Relaxed structures from a DFT study of Sn on Si's site at the 90° Shockley partial in Si (Fd-3m)

They can include metastable forms and reference structures, such as a clean host or a free molecule. Learned potentials proposed many of the starting structures, and made any amorphous part.

The defect in the dipole's cell (Si575Sn, charge -2), relaxed in r2SCAN:
576
Lattice="18.8602 -18.9094 0.0129 21.0645 18.9094 -0.0214 0 0 15.3992" pbc="T T T"
Si 19.649 -16.149 0.017
Si 21.836 -15.346 0.019
Si 15.069 -12.993 0.012
Si 21.74 -12.988 0.013
Si 17.291 -12.201 0.016
Si 23.925 -12.158 0.012
Si 17.258 -9.836 0.012
Si 23.895 -9.816 0.008
Si 19.482 -9.051 0.01
Si 19.508 -6.692 0.01
Si 26.118 -6.693 0.001
Si 8.264 -5.876 0.009
Si 15.064 -5.895 0.004
Si 21.732 -5.899 0.008
Si 28.333 -5.928 0.023
Si 28.372 -3.581 0.032
Si 15.167 -3.534 0.004
Si 21.832 -3.542 0.008
Si 3.684 -2.756 0.019
Si 17.433 -2.756 0.004
Si 24.063 -2.749 -0.001
Si 17.747 -0.412 0.013
Si 1.087 0.396 0.028
Si 19.977 0.401 -0.006
Si 20.276 2.746 0.006
Si 7.351 2.794 0.001
Si 13.761 2.887 0.017
Si 29.28 3.435 0.023
Si 22.517 3.549 0.005
Si 15.972 3.596 0.007
Si 29.359 5.836 0.023
Si 16.029 5.932 0.01
Si 22.631 5.905 0.004
Si 18.24 6.704 0.003
Si 24.87 6.685 0.006
Si 24.903 9.05 0.003
Si 11.646 9.061 -0.009
Si 18.257 9.051 0.005
Si 13.854 9.822 0.026
Si 20.465 9.845 -0.002
Si 27.135 9.835 0.013
Si 20.427 12.2 -0.005
Si 27.11 12.21 0
Si 16.02 12.939 -0.01
Si 22.636 12.994 -0.005
Si 22.541 15.353 -0.008
Si 18.11 16.117 -0.014
Si 3.354 -0.397 0.079
Si 7.638 0.431 0.071
Si 13.825 12.155 0.059
Si 30.591 -2.852 0.161
Si 13.362 0.605 0.262
Si 31.129 -0.605 0.668
Si 11.149 0.615 1.255
Si 33.344 -0.592 1.661
Si 11.725 -3.427 1.806
Si 10.592 2.866 1.759
Si 16.329 -16.154 1.94
Si 18.529 -15.348 1.943
Si 18.421 -12.99 1.938
Si 25.029 -12.956 1.923
Si 13.911 -12.219 1.937
Si 20.628 -12.198 1.936
Si 13.904 -9.837 1.929
Si 20.591 -9.842 1.933
Si 27.187 -9.816 1.907
Si 29.406 -9.094 1.927
Si 9.429 -9.032 1.943
Si 16.137 -9.047 1.939
Si 22.798 -9.041 1.934
Si 29.396 -6.773 1.934
Si 16.166 -6.678 1.941
Si 22.818 -6.692 1.932
Si 9.437 -6.632 1.93
Si 18.407 -5.901 1.937
Si 25.032 -5.911 1.926
Si 11.685 -5.823 1.869
Si 25.109 -3.562 1.927
Si 4.84 -3.532 1.948
Si 18.51 -3.542 1.94
Si 33.744 -2.889 1.93
Si 14.056 -2.704 1.909
Si 20.754 -2.746 1.93
Si 27.56 -0.45 1.884
Si 21.044 -0.398 1.913
Si 23.306 0.397 1.864
Si 37.709 0.394 1.912
Si 16.987 2.749 1.937
Si 23.623 2.743 1.92
Si 4.085 2.763 1.933
Sn 32.696 3.363 1.921
Si 19.21 3.544 1.934
Si 25.908 3.498 1.916
Si 6.237 3.611 1.905
Si 12.728 3.724 1.922
Si 19.313 5.897 1.93
Si 25.992 5.872 1.922
Si 12.746 6.032 1.931
Si 32.713 5.961 1.919
Si 14.963 6.732 1.935
Si 21.535 6.697 1.929
Si 8.348 6.77 1.862
Si 28.27 9.034 1.938
Si 14.96 9.061 1.946
Si 21.566 9.056 1.927
Si 17.16 9.843 1.93
Si 23.79 9.848 1.926
Si 17.119 12.186 1.928
Si 23.762 12.212 1.923
Si 19.314 12.98 1.923
Si 25.985 13.012 1.926
Si 19.216 15.329 1.915
Si 21.4 16.141 1.915
Si 21.084 18.5 1.924
Si 31.591 -6.01 2.022
Si 27.324 -2.8 1.957
Si 7.064 -2.702 1.956
Si 14.545 -0.38 2.007
Si 4.485 0.416 2
Si 16.759 0.397 1.962
Si 30.192 2.592 2.034
Si 28.247 6.638 1.96
Si 31.57 -3.684 2.094
Si 6.799 -0.336 2.107
Si 29.747 0.292 2.32
Si 11.249 -0.344 3.463
Si 34.277 0.304 3.699
Si 9.481 3.684 3.693
Si 26.086 -9.067 3.839
Si 12.774 -9.023 3.848
Si 12.792 -6.629 3.825
Si 24.052 -2.755 3.85
Si 10.665 -2.648 3.753
Si 24.275 -0.403 3.827
Si 36.581 -0.435 3.79
Si 1.107 0.404 3.845
Si 26.488 0.373 3.783
Si 13.705 2.777 3.828
Si 22.529 3.543 3.847
Si 22.64 5.904 3.849
Si 9.457 6.009 3.764
Si 24.882 6.688 3.845
Si 24.919 9.062 3.846
Si 20.419 12.19 3.849
Si 27.152 12.255 3.847
Si 22.626 12.985 3.846
Si 22.523 15.341 3.841
Si 18.114 16.131 3.84
Si 19.655 -16.146 3.869
Si 21.84 -15.34 3.869
Si 15.062 -13.009 3.859
Si 21.736 -12.99 3.862
Si 17.286 -12.213 3.861
Si 23.928 -12.191 3.857
Si 10.54 -9.841 3.877
Si 17.258 -9.848 3.859
Si 23.886 -9.848 3.855
Si 19.482 -9.059 3.858
Si 19.509 -6.7 3.857
Si 26.082 -6.739 3.851
Si 28.299 -6.039 3.855
Si 15.049 -5.87 3.864
Si 21.731 -5.902 3.856
Si 8.325 -5.798 3.864
Si 28.314 -3.732 3.865
Si 34.815 -3.613 3.88
Si 15.126 -3.497 3.87
Si 21.829 -3.548 3.853
Si 8.317 -3.385 3.854
Si 3.659 -2.765 3.864
Si 17.413 -2.744 3.866
Si 3.34 -0.404 3.869
Si 17.732 -0.4 3.923
Si 13.447 0.42 3.899
Si 19.994 0.396 3.873
Si 20.286 2.744 3.856
Si 26.952 2.704 3.894
Si 7.306 2.895 3.856
Si 15.922 3.548 3.858
Si 36.249 3.533 3.856
Si 29.354 5.829 3.914
Si 16.008 5.9 3.859
Si 18.223 6.684 3.853
Si 31.594 6.678 3.873
Si 11.652 6.771 3.852
Si 18.247 9.034 3.851
Si 11.641 9.091 3.859
Si 13.861 9.813 3.878
Si 20.455 9.835 3.852
Si 27.155 9.864 3.855
Si 13.84 12.136 3.911
Si 16.019 12.953 3.861
Si 30.452 -2.875 4.03
Si 34.072 2.65 3.957
Si 29.27 3.429 4.004
Si 7.714 0.605 4.123
Si 29.885 -0.628 4.537
Si 9.92 0.607 5.122
Si 27.673 -0.613 5.528
Si 10.46 2.851 5.625
Si 11.716 -3.434 5.739
Si 33.407 -0.452 5.72
Si 37.705 0.393 5.708
Si 8.361 6.75 5.714
Si 21.109 18.508 5.745
Si 16.331 -16.154 5.799
Si 18.532 -15.354 5.801
Si 18.415 -12.996 5.79
Si 25.027 -12.942 5.795
Si 13.937 -12.207 5.785
Si 20.623 -12.204 5.788
Si 13.909 -9.832 5.771
Si 20.584 -9.849 5.786
Si 27.193 -9.827 5.76
Si 16.143 -9.051 5.782
Si 22.791 -9.055 5.78
Si 29.4 -9.067 5.795
Si 9.424 -9.026 5.799
Si 16.172 -6.685 5.778
Si 22.805 -6.709 5.782
Si 29.39 -6.745 5.803
Si 9.434 -6.633 5.791
Si 31.597 -6.008 5.845
Si 18.411 -5.908 5.781
Si 25.016 -5.938 5.776
Si 11.681 -5.829 5.764
Si 18.519 -3.552 5.78
Si 25.069 -3.603 5.78
Si 4.825 -3.549 5.78
Si 27.28 -2.896 5.771
Si 20.762 -2.75 5.78
Si 33.697 -2.81 5.789
Si 7.034 -2.705 5.77
Si 14.019 -2.697 5.819
Si 21.059 -0.405 5.793
Si 4.325 0.41 5.821
Si 16.599 0.404 5.846
Si 23.287 0.407 5.776
Si 16.975 2.743 5.785
Si 4.088 2.774 5.782
Si 23.593 2.754 5.787
Si 19.206 3.538 5.777
Si 25.852 3.536 5.792
Si 32.859 3.503 5.82
Si 6.245 3.632 5.799
Si 12.675 3.578 5.753
Si 12.714 5.925 5.762
Si 19.312 5.895 5.777
Si 25.977 5.898 5.782
Si 32.783 5.881 5.773
Si 14.928 6.69 5.784
Si 21.536 6.689 5.775
Si 28.23 6.671 5.81
Si 14.943 9.03 5.8
Si 21.566 9.048 5.774
Si 28.263 9.055 5.788
Si 17.151 9.812 5.776
Si 23.79 9.837 5.773
Si 17.123 12.154 5.772
Si 23.757 12.201 5.768
Si 19.31 12.981 5.773
Si 25.978 12.997 5.77
Si 19.219 15.337 5.769
Si 21.406 16.144 5.767
Si 31.568 -3.687 5.901
Si 6.534 -0.37 5.883
Si 14.28 -0.339 5.946
Si 30.628 2.674 5.886
Si 31.221 0.364 6.17
Si 9.824 -0.37 7.31
Si 26.758 0.337 7.542
Si 10.417 -2.678 7.596
Si 24.439 -0.408 7.641
Si 34.512 0.368 7.601
Si 9.478 3.676 7.585
Si 9.449 5.999 7.641
Si 19.659 -16.148 7.724
Si 21.844 -15.344 7.722
Si 15.07 -12.998 7.715
Si 21.742 -12.987 7.713
Si 17.291 -12.203 7.716
Si 23.926 -12.157 7.712
Si 10.548 -9.862 7.716
Si 17.256 -9.839 7.712
Si 23.896 -9.815 7.708
Si 12.78 -9.052 7.698
Si 19.48 -9.052 7.711
Si 26.104 -9.034 7.686
Si 12.811 -6.669 7.675
Si 19.507 -6.693 7.711
Si 26.118 -6.694 7.701
Si 8.263 -5.872 7.713
Si 15.062 -5.899 7.705
Si 21.732 -5.899 7.708
Si 28.332 -5.929 7.724
Si 28.37 -3.583 7.732
Si 34.806 -3.643 7.688
Si 8.192 -3.501 7.7
Si 15.166 -3.536 7.705
Si 21.834 -3.542 7.709
Si 3.685 -2.756 7.72
Si 17.431 -2.758 7.705
Si 24.065 -2.748 7.701
Si 17.746 -0.413 7.714
Si 36.723 -0.413 7.662
Si 1.09 0.397 7.73
Si 19.975 0.4 7.696
Si 20.272 2.746 7.709
Si 27.02 2.696 7.666
Si 34.013 2.704 7.733
Si 7.352 2.794 7.699
Si 13.76 2.887 7.716
Si 29.327 3.434 7.745
Si 22.512 3.549 7.711
Si 36.227 3.546 7.705
Si 15.97 3.596 7.706
Si 29.364 5.831 7.721
Si 16.028 5.933 7.709
Si 22.631 5.905 7.705
Si 31.607 6.647 7.697
Si 11.655 6.737 7.682
Si 18.239 6.704 7.703
Si 24.871 6.686 7.708
Si 11.646 9.06 7.691
Si 18.256 9.051 7.704
Si 24.902 9.051 7.704
Si 13.854 9.82 7.726
Si 20.464 9.846 7.699
Si 27.135 9.835 7.715
Si 20.427 12.201 7.697
Si 27.11 12.21 7.701
Si 16.022 12.933 7.69
Si 22.635 12.995 7.695
Si 22.541 15.353 7.693
Si 18.102 16.131 7.688
Si 3.355 -0.397 7.78
Si 7.639 0.431 7.77
Si 13.825 12.154 7.759
Si 30.587 -2.856 7.86
Si 13.362 0.605 7.962
Si 31.126 -0.61 8.361
Si 11.148 0.615 8.955
Si 33.334 -0.611 9.358
Si 11.724 -3.428 9.505
Si 10.592 2.866 9.458
Si 16.329 -16.147 9.64
Si 18.531 -15.345 9.643
Si 18.424 -12.988 9.638
Si 25.03 -12.956 9.622
Si 13.893 -12.255 9.637
Si 20.631 -12.195 9.636
Si 13.889 -9.864 9.629
Si 20.593 -9.84 9.633
Si 27.187 -9.817 9.607
Si 16.126 -9.064 9.638
Si 29.406 -9.095 9.626
Si 9.431 -9.038 9.642
Si 22.801 -9.038 9.634
Si 29.395 -6.775 9.634
Si 16.16 -6.69 9.64
Si 22.822 -6.688 9.632
Si 9.438 -6.636 9.63
Si 18.402 -5.908 9.637
Si 25.038 -5.904 9.626
Si 11.685 -5.825 9.569
Si 25.121 -3.552 9.627
Si 4.841 -3.532 9.648
Si 18.508 -3.547 9.64
Si 33.741 -2.901 9.628
Si 14.055 -2.705 9.608
Si 20.752 -2.748 9.63
Si 21.044 -0.4 9.613
Si 27.597 -0.424 9.587
Si 23.306 0.397 9.564
Si 37.71 0.4 9.613
Si 16.983 2.749 9.637
Si 23.628 2.742 9.619
Si 4.093 2.764 9.633
Si 32.726 3.387 9.628
Si 19.204 3.544 9.634
Si 25.915 3.497 9.615
Si 6.243 3.612 9.604
Si 12.728 3.724 9.621
Si 32.718 5.803 9.62
Si 19.312 5.898 9.629
Si 25.996 5.871 9.621
Si 12.746 6.032 9.63
Si 14.962 6.732 9.635
Si 21.534 6.698 9.628
Si 8.348 6.77 9.562
Si 28.271 9.03 9.638
Si 14.96 9.06 9.646
Si 21.565 9.056 9.626
Si 17.161 9.84 9.629
Si 23.788 9.849 9.626
Si 17.121 12.182 9.627
Si 23.762 12.213 9.623
Si 19.312 12.985 9.622
Si 25.985 13.012 9.626
Si 19.211 15.337 9.614
Si 21.397 16.142 9.615
Si 21.084 18.502 9.624
Si 31.59 -6.013 9.722
Si 27.339 -2.781 9.658
Si 7.063 -2.699 9.656
Si 14.544 -0.381 9.707
Si 4.488 0.417 9.699
Si 16.757 0.397 9.661
Si 30.377 2.646 9.732
Si 28.253 6.633 9.66
Si 31.565 -3.688 9.793
Si 6.8 -0.334 9.806
Si 29.796 0.341 10.022
Si 11.249 -0.344 11.162
Si 34.247 0.332 11.373
Si 9.482 3.684 11.394
Si 26.088 -9.065 11.539
Si 12.773 -9.03 11.545
Si 12.791 -6.634 11.523
Si 24.055 -2.753 11.548
Si 10.665 -2.647 11.452
Si 24.282 -0.401 11.523
Si 36.564 -0.419 11.483
Si 1.111 0.404 11.543
Si 26.496 0.378 11.477
Si 33.983 2.702 11.507
Si 13.703 2.778 11.528
Si 22.524 3.544 11.54
Si 36.212 3.529 11.533
Si 22.64 5.904 11.547
Si 9.457 6.009 11.464
Si 24.882 6.689 11.542
Si 24.918 9.062 11.544
Si 20.419 12.191 11.546
Si 27.153 12.255 11.545
Si 22.625 12.986 11.545
Si 22.523 15.342 11.539
Si 18.105 16.142 11.537
Si 19.666 -16.145 11.561
Si 21.848 -15.338 11.565
Si 15.063 -13.014 11.556
Si 21.738 -12.988 11.561
Si 17.286 -12.215 11.56
Si 23.93 -12.189 11.557
Si 10.547 -9.867 11.562
Si 17.257 -9.85 11.558
Si 23.888 -9.846 11.555
Si 19.48 -9.06 11.557
Si 19.509 -6.701 11.556
Si 26.084 -6.737 11.55
Si 28.3 -6.037 11.554
Si 15.047 -5.873 11.562
Si 21.731 -5.901 11.555
Si 8.324 -5.794 11.559
Si 28.317 -3.728 11.563
Si 34.815 -3.62 11.576
Si 15.125 -3.5 11.569
Si 21.831 -3.548 11.551
Si 8.317 -3.383 11.551
Si 3.66 -2.765 11.563
Si 17.411 -2.746 11.565
Si 3.342 -0.404 11.568
Si 17.731 -0.402 11.621
Si 13.446 0.421 11.599
Si 19.992 0.396 11.571
Si 20.283 2.744 11.552
Si 26.984 2.702 11.576
Si 7.308 2.896 11.557
Si 15.92 3.548 11.558
Si 29.359 5.825 11.616
Si 16.007 5.9 11.559
Si 31.606 6.639 11.554
Si 18.222 6.684 11.553
Si 11.652 6.77 11.552
Si 18.246 9.034 11.551
Si 11.641 9.091 11.559
Si 13.861 9.812 11.578
Si 20.454 9.836 11.551
Si 27.154 9.863 11.553
Si 13.839 12.135 11.611
Si 16.02 12.948 11.56
Si 30.453 -2.869 11.728
Si 29.319 3.426 11.681
Si 7.715 0.605 11.823
Si 29.894 -0.617 12.233
Si 9.92 0.607 12.823
Si 27.678 -0.608 13.223
Si 10.46 2.851 13.327
Si 11.716 -3.434 13.437
Si 33.403 -0.455 13.399
Si 37.706 0.392 13.399
Si 32.86 3.504 13.45
Si 8.361 6.75 13.414
Si 21.11 18.508 13.438
Si 16.333 -16.154 13.47
Si 18.532 -15.353 13.481
Si 18.416 -12.995 13.488
Si 25.027 -12.942 13.495
Si 13.937 -12.206 13.48
Si 20.624 -12.204 13.487
Si 13.909 -9.831 13.469
Si 20.584 -9.848 13.485
Si 27.193 -9.827 13.459
Si 16.143 -9.05 13.48
Si 22.792 -9.054 13.479
Si 29.4 -9.067 13.494
Si 9.424 -9.025 13.478
Si 16.172 -6.685 13.477
Si 22.806 -6.708 13.481
Si 29.39 -6.744 13.502
Si 9.434 -6.633 13.479
Si 31.596 -6.007 13.545
Si 18.412 -5.908 13.48
Si 25.017 -5.937 13.475
Si 11.68 -5.829 13.46
Si 18.519 -3.552 13.478
Si 25.072 -3.6 13.478
Si 4.825 -3.549 13.479
Si 27.284 -2.892 13.469
Si 20.762 -2.75 13.477
Si 33.695 -2.812 13.478
Si 7.034 -2.705 13.469
Si 14.019 -2.697 13.517
Si 21.059 -0.405 13.489
Si 4.325 0.41 13.52
Si 16.599 0.404 13.544
Si 23.287 0.408 13.469
Si 16.975 2.743 13.484
Si 4.088 2.775 13.482
Si 23.594 2.754 13.474
Si 19.206 3.538 13.476
Si 25.853 3.535 13.467
Si 6.245 3.633 13.5
Si 12.675 3.578 13.455
Si 12.714 5.924 13.462
Si 19.312 5.895 13.476
Si 25.977 5.898 13.477
Si 32.783 5.882 13.474
Si 14.928 6.69 13.485
Si 21.536 6.689 13.473
Si 28.23 6.671 13.508
Si 14.943 9.03 13.5
Si 21.566 9.048 13.473
Si 28.262 9.055 13.485
Si 17.151 9.812 13.477
Si 23.79 9.837 13.471
Si 17.122 12.154 13.473
Si 23.758 12.201 13.467
Si 19.31 12.981 13.469
Si 25.978 12.997 13.469
Si 19.219 15.336 13.461
Si 21.406 16.144 13.464
Si 31.566 -3.685 13.599
Si 6.535 -0.37 13.582
Si 14.28 -0.339 13.645
Si 30.631 2.675 13.591
Si 31.224 0.366 13.877
Si 9.824 -0.37 15.01
Si 26.75 0.334 15.236
Si 10.417 -2.678 15.295
Si 24.433 -0.409 15.337
Si 34.536 0.326 15.271
Si 26.99 2.697 15.349
Si 34.106 2.653 15.279
Si 9.477 3.676 15.286
Si 9.449 5.999 15.34
Si 10.539 -9.835 15.4
Si 12.781 -9.045 15.394
Si 26.104 -9.034 15.385
Si 12.812 -6.664 15.373
Si 34.805 -3.635 15.385
Si 8.193 -3.503 15.397
Si 36.742 -0.433 15.354
Si 36.268 3.551 15.381
Si 11.655 6.738 15.382
Si 31.594 6.687 15.377
